Relaxed structures: P63/mmc Ti2AlC(0001) on Fm-3m PrH2(111)

7 cells of Ti2AlC(0001) on 4 of PrH2(111), with [41-50] along [10-1]; the film is strained by −2.9% and −2.9% in the plane and +1.6% along its normal. The learned potential PET-MAD placed the film on the substrate, for up to three pairs of terminations. DFT then relaxed up to 6 Å on each side of the interface, with the rest of the substrate held and the rest of the film rigid, and the same atoms of each slab alone.

The interface (14 Al, 14 C, 32 H, 16 Pr and 28 Ti atoms), relaxed in r2SCAN+rVV10:
104
Lattice="7.8369 0 0 -3.9185 6.787 0 0 0 38.4" pbc="T T F"
H -0.004 2.262 6.632
H 3.914 2.262 6.632
H -1.964 5.655 6.632
H 1.955 5.655 6.632
Pr 1.957 3.391 7.575
Pr 5.875 3.391 7.575
Pr -0.002 6.784 7.575
Pr 3.916 6.784 7.575
H 1.95 1.128 8.349
H 5.869 1.128 8.349
H -0.009 4.521 8.349
H 3.909 4.521 8.349
H -0.001 0.001 9.916
H 3.918 0.001 9.916
H -1.96 3.395 9.916
H 1.958 3.395 9.916
Pr 1.96 1.13 10.796
Pr 5.878 1.13 10.796
Pr 0.001 4.524 10.796
Pr 3.919 4.524 10.796
H 0 2.262 11.654
H 3.918 2.262 11.654
H -1.959 5.656 11.654
H 1.959 5.656 11.654
H 1.958 1.137 13.197
H 5.873 1.126 13.197
H 0.001 4.524 13.2
H 3.924 4.521 13.197
Pr -0.013 2.255 14.04
Pr 1.973 5.646 14.04
Pr -1.956 5.669 14.04
Pr 3.92 2.26 14.052
H -1.953 3.403 14.819
H 1.948 3.393 14.819
H -3.917 6.786 14.82
H 0.006 6.776 14.819
H 3.92 2.259 16.444
H -0.091 2.243 16.467
H 2.022 5.582 16.468
H -1.927 5.743 16.468
Pr 1.874 3.321 17.202
Pr -1.975 3.501 17.202
Pr 0.105 6.743 17.203
Pr -3.917 6.785 17.22
H 0.002 4.521 18.047
H 6.18 0.294 19.062
H 1.089 1.283 19.061
H 4.491 5.199 19.06
Ti 0.001 4.52 20.074
Ti 4.512 0.661 20.212
Ti -0.567 1.617 20.176
Ti 2.239 2.544 20.212
Ti 5.006 3.57 20.211
Ti 2.801 5.481 20.176
Ti -2.23 6.465 20.175
C 0.558 2.917 21.328
C -1.667 4.84 21.327
C 1.111 5.805 21.327
C 2.806 0.962 21.365
C 5.599 1.942 21.364
C 3.354 3.871 21.365
C 3.92 6.783 21.351
Ti 6.164 0.313 22.519
Ti 1.113 1.288 22.519
Ti 3.92 2.258 22.534
Ti -1.11 3.235 22.506
Ti 1.671 4.201 22.506
Ti 4.484 5.174 22.519
Ti -0.557 6.127 22.506
Al 4.478 0.642 24.814
Al -0.56 1.611 24.814
Al 2.239 2.581 24.814
Al 5.038 3.55 24.814
Al 0 4.52 24.814
Al 2.799 5.489 24.814
Al -2.239 6.459 24.814
Ti 6.162 0.317 27.086
Ti 1.124 1.287 27.086
Ti 3.923 2.257 27.086
Ti -1.116 3.226 27.086
Ti 1.683 4.196 27.086
Ti 4.482 5.165 27.086
Ti -0.556 6.135 27.086
C 2.804 0.963 28.258
C 5.603 1.932 28.258
C 0.565 2.902 28.258
C 3.364 3.872 28.258
C -1.674 4.841 28.258
C 1.125 5.811 28.258
C -3.913 6.78 28.258
Ti 4.483 0.64 29.441
Ti -0.555 1.609 29.441
Ti 2.244 2.579 29.441
Ti 5.043 3.549 29.441
Ti 0.005 4.518 29.441
Ti 2.804 5.488 29.441
Ti -2.234 6.457 29.441
Al 6.167 0.32 31.701
Al 1.128 1.29 31.701
Al 3.927 2.26 31.701
Al -1.111 3.229 31.701
Al 1.688 4.199 31.701
Al 4.487 5.168 31.701
Al -0.551 6.138 31.701

The strained slab of P63/mmc Ti2AlC(0001) alone (14 Al, 14 C and 28 Ti atoms), relaxed in r2SCAN+rVV10:
56
Lattice="7.8369 0 0 -3.9185 6.787 0 0 0 25.6" pbc="T T F"
Ti 4.478 0.645 7.026
Ti -0.56 1.614 7.026
Ti 2.239 2.584 7.026
Ti 5.038 3.554 7.026
Ti 0 4.523 7.026
Ti 2.799 5.493 7.026
Ti -2.24 6.462 7.026
C 2.799 0.967 8.188
C 5.598 1.937 8.188
C 0.56 2.906 8.188
C 3.359 3.876 8.188
C -1.679 4.845 8.188
C 1.12 5.815 8.188
C 3.919 6.785 8.188
Ti 6.158 0.32 9.374
Ti 1.12 1.29 9.374
Ti 3.919 2.259 9.374
Ti -1.119 3.229 9.374
Ti 1.679 4.199 9.374
Ti 4.478 5.168 9.374
Ti -0.56 6.138 9.374
Al 4.478 0.642 11.671
Al -0.561 1.612 11.671
Al 2.238 2.582 11.671
Al 5.037 3.551 11.671
Al -0.001 4.521 11.671
Al 2.798 5.49 11.671
Al -2.24 6.46 11.671
Ti 6.161 0.318 13.944
Ti 1.123 1.288 13.944
Ti 3.922 2.257 13.944
Ti -1.116 3.227 13.944
Ti 1.683 4.197 13.944
Ti 4.481 5.166 13.944
Ti -0.557 6.136 13.944
C 2.803 0.964 15.116
C 5.602 1.933 15.116
C 0.564 2.903 15.116
C 3.363 3.872 15.116
C -1.675 4.842 15.116
C 1.124 5.812 15.116
C -3.914 6.781 15.116
Ti 4.482 0.641 16.299
Ti -0.556 1.61 16.299
Ti 2.243 2.58 16.299
Ti 5.042 3.549 16.299
Ti 0.004 4.519 16.299
Ti 2.803 5.489 16.299
Ti -2.235 6.458 16.299
Al 6.166 0.321 18.559
Al 1.128 1.291 18.559
Al 3.927 2.26 18.559
Al -1.111 3.23 18.559
Al 1.687 4.2 18.559
Al 4.486 5.169 18.559
Al -0.552 6.139 18.559

The interface (14 Al, 14 C, 32 H, 16 Pr and 28 Ti atoms), relaxed in r2SCAN+rVV10:
104
Lattice="7.8369 0 0 -3.9185 6.787 0 0 0 38.4" pbc="T T F"
H -0.004 2.262 6.694
H 3.914 2.262 6.694
H -1.964 5.655 6.694
H 1.955 5.655 6.694
Pr 1.957 3.391 7.637
Pr 5.875 3.391 7.637
Pr -0.002 6.784 7.637
Pr 3.916 6.784 7.637
H 1.95 1.128 8.411
H 5.869 1.128 8.411
H -0.009 4.521 8.411
H 3.909 4.521 8.411
H -0.001 0.001 9.978
H 3.918 0.001 9.978
H -1.96 3.395 9.978
H 1.958 3.395 9.978
Pr 1.96 1.13 10.859
Pr 5.878 1.13 10.859
Pr 0.001 4.524 10.859
Pr 3.919 4.524 10.859
H 0 2.262 11.716
H 3.918 2.262 11.716
H -1.959 5.656 11.716
H 1.959 5.656 11.716
H 1.951 1.112 13.26
H 5.882 1.119 13.266
H -0.014 4.502 13.259
H 3.922 4.518 13.269
Pr 3.89 2.245 14.035
Pr 1.929 5.616 14.036
Pr 0.028 2.258 14.06
Pr -1.941 5.653 14.05
H 1.962 3.373 14.859
H 5.868 3.378 14.864
H -0.006 6.774 14.869
H 3.909 6.753 14.861
H 5.873 1.093 16.535
H 3.798 2.203 16.46
H 0.091 2.262 16.496
H 1.852 5.531 16.452
H -1.914 5.658 16.48
H 3.912 4.458 16.787
Pr 5.891 3.343 17.244
Pr 3.864 6.701 17.242
Pr 3.926 0.002 17.268
Pr 1.98 3.378 17.36
H 1.87 0.924 18.078
H -0.079 4.594 18.077
Al 1.686 0.51 19.907
Al -0.3 4.987 19.933
Al 4.331 1.663 20.009
Al -0.636 2.14 20.023
Al 4.654 4.483 19.966
Al 2.303 6.137 20.006
Al 2.007 3.315 20.33
Ti 3.147 0.088 22.259
Ti -1.372 3.93 22.28
Ti 4.218 5.935 22.29
Ti 5.916 1.056 22.362
Ti 0.887 2.006 22.37
Ti 3.692 3.012 22.375
Ti 1.424 4.936 22.361
C -1.918 5.581 23.446
C -0.242 0.727 23.52
C 2.574 1.69 23.508
C 5.366 2.675 23.521
C 0.308 3.632 23.51
C 3.118 4.63 23.515
C 0.868 6.552 23.51
Ti 1.45 0.393 24.663
Ti 4.236 1.377 24.682
Ti -0.8 2.349 24.684
Ti 1.999 3.317 24.684
Ti 4.808 4.306 24.664
Ti -0.26 5.257 24.658
Ti 2.554 6.228 24.685
Al 3.117 0.084 26.973
Al 5.916 1.053 26.973
Al 0.878 2.023 26.973
Al 3.677 2.993 26.973
Al -1.361 3.962 26.973
Al 1.438 4.932 26.973
Al 4.237 5.901 26.973
Ti 1.438 0.407 29.248
Ti 4.237 1.377 29.248
Ti -0.801 2.346 29.248
Ti 1.998 3.316 29.248
Ti 4.797 4.286 29.248
Ti -0.241 5.255 29.248
Ti 2.558 6.225 29.248
C -0.241 0.729 30.418
C 2.558 1.699 30.418
C 5.357 2.668 30.418
C 0.319 3.638 30.418
C 3.118 4.608 30.418
C -1.92 5.577 30.418
C 0.879 6.547 30.418
Ti 3.116 0.082 31.604
Ti 5.915 1.051 31.604
Ti 0.877 2.021 31.604
Ti 3.676 2.99 31.604
Ti -1.362 3.96 31.604
Ti 1.437 4.929 31.604
Ti 4.236 5.899 31.604

The strained slab of P63/mmc Ti2AlC(0001) alone (14 Al, 14 C and 28 Ti atoms), relaxed in r2SCAN+rVV10:
56
Lattice="7.8369 0 0 -3.9185 6.787 0 0 0 25.6" pbc="T T F"
Al 1.374 0.294 7.027
Al 4.173 1.263 7.027
Al -0.865 2.233 7.027
Al 1.934 3.202 7.027
Al 4.733 4.172 7.027
Al -0.305 5.142 7.027
Al 2.494 6.111 7.027
Ti 5.851 0.941 9.288
Ti 0.813 1.911 9.288
Ti 3.612 2.88 9.288
Ti -1.426 3.85 9.288
Ti 1.372 4.819 9.288
Ti 4.171 5.789 9.288
Ti -0.867 6.759 9.288
C -0.306 0.618 10.468
C 2.492 1.587 10.468
C 5.291 2.557 10.468
C 0.253 3.527 10.468
C 3.052 4.496 10.468
C -1.986 5.466 10.468
C 0.813 6.435 10.468
Ti 1.373 0.295 11.631
Ti 4.172 1.265 11.631
Ti -0.866 2.234 11.631
Ti 1.932 3.204 11.631
Ti 4.731 4.173 11.631
Ti -0.307 5.143 11.631
Ti 2.492 6.112 11.631
Al 5.85 0.944 13.929
Al 0.812 1.913 13.929
Al 3.611 2.883 13.929
Al -1.427 3.852 13.929
Al 1.372 4.822 13.929
Al 4.171 5.791 13.929
Al -0.867 6.761 13.929
Ti 1.372 0.298 16.204
Ti 4.171 1.267 16.204
Ti -0.867 2.237 16.204
Ti 1.932 3.206 16.204
Ti 4.731 4.176 16.204
Ti -0.307 5.145 16.204
Ti 2.492 6.115 16.204
C -0.306 0.62 17.374
C 2.493 1.589 17.374
C 5.291 2.559 17.374
C 0.253 3.528 17.374
C 3.052 4.498 17.374
C -1.986 5.467 17.374
C 0.813 6.437 17.374
Ti 5.85 0.941 18.559
Ti 0.812 1.911 18.559
Ti 3.61 2.881 18.559
Ti -1.428 3.85 18.559
Ti 1.371 4.82 18.559
Ti 4.17 5.789 18.559
Ti -0.868 6.759 18.559
